Relaxed structures: P4/mmm TiAl(101) on R3m KBrO3(11-20)

8 cells of TiAl(101) on 4 of KBrO3(11-20), with [2-1-2] along [1-100]; the film is strained by +0.8% and −2.6% in the plane and +0.4% along its normal. The learned potential PET-MAD placed the film on the substrate, for up to three pairs of terminations. DFT then relaxed up to 6 Å on each side of the interface, with the rest of the substrate held and the rest of the film rigid, and the same atoms of each slab alone.

The interface (40 Al, 28 Br, 28 K, 84 O and 40 Ti atoms), relaxed in r2SCAN+rVV10:
220
Lattice="-8.0603 6.2914 0 -9.2344 -6.2914 0 0 0 44.8" pbc="T T F"
O -15.152 -1.426 6.815
O -10.828 -1.426 6.815
O -6.504 -1.426 6.815
O -2.18 -1.426 6.815
Br -11.013 -2.824 7.694
Br -6.689 -2.824 7.694
Br -10.426 3.468 7.694
Br -6.102 3.468 7.694
O -9.496 -3.494 7.815
O -5.172 -3.494 7.815
O -8.909 2.798 7.815
O -4.585 2.798 7.815
K -13.045 -0.009 7.995
K -8.721 -0.009 7.995
K -4.397 -0.009 7.995
K -0.074 -0.009 7.995
O -11.328 -2.247 9.225
O -7.005 -2.247 9.225
O -10.741 4.045 9.225
O -6.418 4.045 9.225
O -15.301 1.011 9.53
O -10.978 1.011 9.53
O -6.654 1.011 9.53
O -2.33 1.011 9.53
K -9.055 -3.283 10.796
O -13.541 -0.412 10.839
O -9.217 -0.412 10.839
O -4.893 -0.412 10.839
Br -15.162 -0.02 10.835
Br -10.838 -0.02 10.835
Br -6.514 -0.02 10.835
Br -2.191 -0.02 10.835
K -12.792 3.009 10.796
K -8.468 3.009 10.796
K -4.144 3.009 10.796
O -8.63 5.88 10.839
O -15.331 0.98 12.158
O -11.008 0.98 12.158
O -6.684 0.98 12.158
O -2.36 0.98 12.158
O -11.301 -2.165 12.478
O -6.977 -2.165 12.478
O -10.714 4.126 12.478
O -6.39 4.126 12.478
O -9.505 -3.568 13.794
Br -11.135 -3.187 13.794
Br -6.811 -3.187 13.794
K -13.083 -0.144 13.794
K -8.76 -0.144 13.794
K -4.436 -0.144 13.794
O -13.241 2.724 13.794
O -8.918 2.724 13.794
O -4.594 2.724 13.794
Br -10.548 3.104 13.794
Br -6.224 3.104 13.794
K -8.173 6.147 13.794
O -11.301 -2.165 15.109
O -6.977 -2.165 15.109
O -10.714 4.126 15.109
O -6.39 4.126 15.109
O -15.331 0.98 15.43
O -11.008 0.98 15.43
O -6.684 0.98 15.43
O -2.36 0.98 15.43
K -9.053 -3.29 16.745
O -13.535 -0.422 16.745
O -9.211 -0.422 16.745
O -4.888 -0.422 16.745
Br -15.165 -0.041 16.745
Br -10.841 -0.041 16.745
Br -6.518 -0.041 16.745
Br -2.194 -0.041 16.745
K -12.79 3.002 16.745
K -8.466 3.002 16.745
K -4.143 3.002 16.745
O -8.624 5.87 16.745
O -15.331 0.98 18.061
O -11.008 0.98 18.061
O -6.684 0.98 18.061
O -2.36 0.98 18.061
O -11.301 -2.165 18.382
O -6.977 -2.165 18.382
O -10.714 4.126 18.382
O -6.39 4.126 18.382
O -9.505 -3.568 19.697
Br -11.135 -3.187 19.697
Br -6.811 -3.187 19.697
K -13.083 -0.144 19.697
K -8.76 -0.144 19.697
K -4.436 -0.144 19.697
O -13.241 2.724 19.697
O -8.918 2.724 19.697
O -4.594 2.724 19.697
Br -10.548 3.104 19.697
Br -6.224 3.104 19.697
K -8.173 6.147 19.697
O -11.301 -2.165 21.013
O -6.977 -2.165 21.013
O -10.714 4.126 21.013
O -6.39 4.126 21.013
O -15.331 0.98 21.333
O -11.008 0.98 21.333
O -6.684 0.98 21.333
O -2.36 0.98 21.333
O -13.517 -0.439 22.574
O -9.167 -0.354 22.621
O -4.841 -0.381 22.572
O -0.539 -0.361 22.621
K -4.154 3.016 22.65
Br -15.123 0.021 22.676
Br -10.796 0.004 22.659
Br -6.456 0.025 22.673
Br -2.169 -0.003 22.655
K -8.368 3.121 22.739
K -8.902 -3.153 22.806
K -12.767 3.077 22.779
O -15.134 1.146 23.907
O -10.93 1.066 23.937
O -6.508 1.136 23.919
O -2.309 1.072 23.924
O -6.636 -1.994 24.559
O -10.521 4.301 24.62
O -10.716 -2.05 24.737
O -6.241 4.514 24.708
K -12.983 -0.309 25.206
K -4.421 -0.269 25.298
K -8.595 -0.196 25.326
K -0.105 0.01 25.273
Br -9.666 3.337 25.849
Br -6.31 -2.934 26.144
Br -11.168 -3.138 26.153
Br -5.928 3.774 26.424
O -8.932 -1.699 27.498
O -8.51 -4.968 27.609
O -6.533 -0.256 27.594
O -13.944 0.399 27.59
O -4.142 1.255 27.632
O -3.833 -1.595 27.697
O -1.548 -0.066 27.716
O -8.367 1.99 27.707
Ti -9.503 -3.418 28.106
Al -6.901 -4.649 28.483
Al -4.564 -3.053 28.552
Ti -7.274 -1.85 28.571
Al -2.246 -1.527 28.558
Ti -14.554 -1.14 28.614
Ti -4.917 -0.27 28.59
Al -17.242 -0.014 28.637
Ti -7.512 3.537 28.565
Al -9.867 -0.699 28.711
Ti -12.371 0.47 28.725
Al -7.429 0.828 28.728
Ti -2.542 1.275 28.681
Ti -10.021 2 28.699
Al -5.025 2.452 28.739
Al -12.062 -2.243 28.782
Al -7.887 -3.36 30.843
Al -10.137 -4.932 30.916
Ti -10.442 -2.195 30.941
Al -5.575 -1.752 30.891
Al -3.246 -0.202 30.932
Ti -5.867 1.042 30.946
Ti -8.704 4.89 30.935
Al -13.025 -0.981 30.991
Ti -8.181 -0.547 30.954
Ti -15.616 0.166 30.99
Al -10.755 0.579 31.013
Ti -13.36 1.794 30.955
Al -8.434 2.167 30.998
Ti -3.521 2.569 31.041
Ti -11.015 3.344 30.975
Al -6.105 3.745 30.986
Ti -8.536 -4.848 33.276
Al -11.128 -3.668 33.276
Ti -6.228 -3.275 33.276
Ti -13.721 -2.488 33.276
Al -8.82 -2.095 33.276
Ti -3.919 -1.702 33.276
Ti -11.412 -0.915 33.276
Al -6.511 -0.522 33.276
Ti -1.61 -0.129 33.276
Al -14.004 0.264 33.276
Ti -9.103 0.657 33.276
Al -4.203 1.051 33.276
Al -11.696 1.837 33.276
Ti -6.795 2.23 33.276
Al -9.387 3.41 33.276
Al -7.078 4.983 33.276
Ti -9.501 -3.583 35.569
Al -12.099 -2.41 35.595
Ti -7.193 -2.01 35.569
Ti -14.686 -1.224 35.569
Al -9.791 -0.837 35.595
Ti -4.884 -0.437 35.569
Ti -12.377 0.349 35.569
Al -7.482 0.736 35.595
Ti -2.575 1.136 35.569
Al -14.975 1.522 35.595
Ti -10.069 1.922 35.569
Al -5.174 2.309 35.595
Al -12.667 3.095 35.595
Ti -7.76 3.495 35.569
Al -10.358 4.668 35.595
Al -8.05 6.241 35.595
Ti -10.485 -2.34 37.86
Ti -8.176 -0.767 37.86
Ti -15.669 0.019 37.86
Ti -5.868 0.806 37.86
Ti -13.361 1.592 37.86
Ti -3.559 2.378 37.86
Ti -11.052 3.165 37.86
Ti -8.744 4.738 37.86
Al -10.181 -5.095 37.98
Al -7.872 -3.522 37.98
Al -5.563 -1.949 37.98
Al -13.056 -1.163 37.98
Al -3.255 -0.377 37.98
Al -10.748 0.41 37.98
Al -8.439 1.983 37.98
Al -6.131 3.556 37.98

The strained slab of P4/mmm TiAl(101) alone (40 Al and 40 Ti atoms), relaxed in r2SCAN+rVV10:
80
Lattice="-8.0603 6.2914 0 -9.2344 -6.2914 0 0 0 23.04" pbc="T T F"
Al -9.23 -6.128 6.843
Al -6.921 -4.556 6.843
Al -4.613 -2.983 6.843
Al -12.106 -2.197 6.843
Al -2.304 -1.41 6.843
Al -9.798 -0.623 6.843
Al -7.489 0.949 6.843
Al -5.18 2.522 6.843
Ti -9.494 -3.382 6.954
Ti -7.186 -1.809 6.954
Ti -14.679 -1.023 6.954
Ti -4.878 -0.237 6.955
Ti -12.371 0.55 6.954
Ti -2.569 1.336 6.955
Ti -10.062 2.123 6.955
Ti -7.753 3.696 6.954
Al -10.169 -4.902 9.198
Al -7.861 -3.329 9.199
Ti -10.46 -2.145 9.212
Al -5.552 -1.756 9.198
Al -13.045 -0.97 9.198
Ti -8.151 -0.572 9.212
Al -3.244 -0.183 9.198
Ti -15.644 0.214 9.212
Al -10.737 0.603 9.198
Ti -5.843 1.001 9.212
Ti -13.336 1.787 9.212
Al -8.428 2.176 9.198
Ti -3.534 2.574 9.212
Ti -11.027 3.36 9.212
Al -6.12 3.749 9.198
Ti -8.718 4.933 9.212
Ti -8.541 -4.836 11.518
Al -11.133 -3.656 11.518
Ti -6.233 -3.263 11.518
Ti -13.726 -2.476 11.518
Al -8.825 -2.083 11.518
Ti -3.924 -1.69 11.518
Ti -11.417 -0.904 11.518
Al -6.516 -0.51 11.518
Ti -1.615 -0.117 11.518
Al -14.009 0.276 11.518
Ti -9.109 0.669 11.518
Al -4.208 1.063 11.518
Al -11.701 1.849 11.518
Ti -6.8 2.242 11.518
Al -9.392 3.422 11.518
Al -7.084 4.995 11.518
Ti -9.506 -3.571 13.812
Al -12.105 -2.398 13.838
Ti -7.198 -1.998 13.812
Ti -14.691 -1.212 13.812
Al -9.796 -0.825 13.838
Ti -4.889 -0.425 13.812
Ti -12.382 0.361 13.812
Al -7.487 0.748 13.838
Ti -2.581 1.148 13.812
Al -14.981 1.534 13.838
Ti -10.074 1.934 13.812
Al -5.179 2.321 13.838
Al -12.672 3.107 13.838
Ti -7.765 3.507 13.812
Al -10.363 4.68 13.838
Al -8.055 6.253 13.838
Ti -10.49 -2.328 16.102
Ti -8.182 -0.755 16.102
Ti -15.675 0.031 16.102
Ti -5.873 0.817 16.102
Ti -13.366 1.604 16.102
Ti -3.564 2.39 16.102
Ti -11.057 3.177 16.102
Ti -8.749 4.75 16.102
Al -10.186 -5.083 16.223
Al -7.877 -3.51 16.223
Al -5.569 -1.937 16.223
Al -13.062 -1.151 16.223
Al -3.26 -0.365 16.223
Al -10.753 0.422 16.223
Al -8.444 1.995 16.223
Al -6.136 3.568 16.223
